Relaxed crystal structures

Zr3ON2 (P-3m1), relaxed in r2SCAN:
{"group": "P-3m1", "cell": {"a": 3.238, "c": 7.959}, "sites": [["Zr", "1a", 0, 0, 0], ["Zr", "2d", "1/3", "2/3", 0.6752], ["N", "2d", "1/3", "2/3", 0.1685], ["O", "1b", 0, 0, 0.5]]}
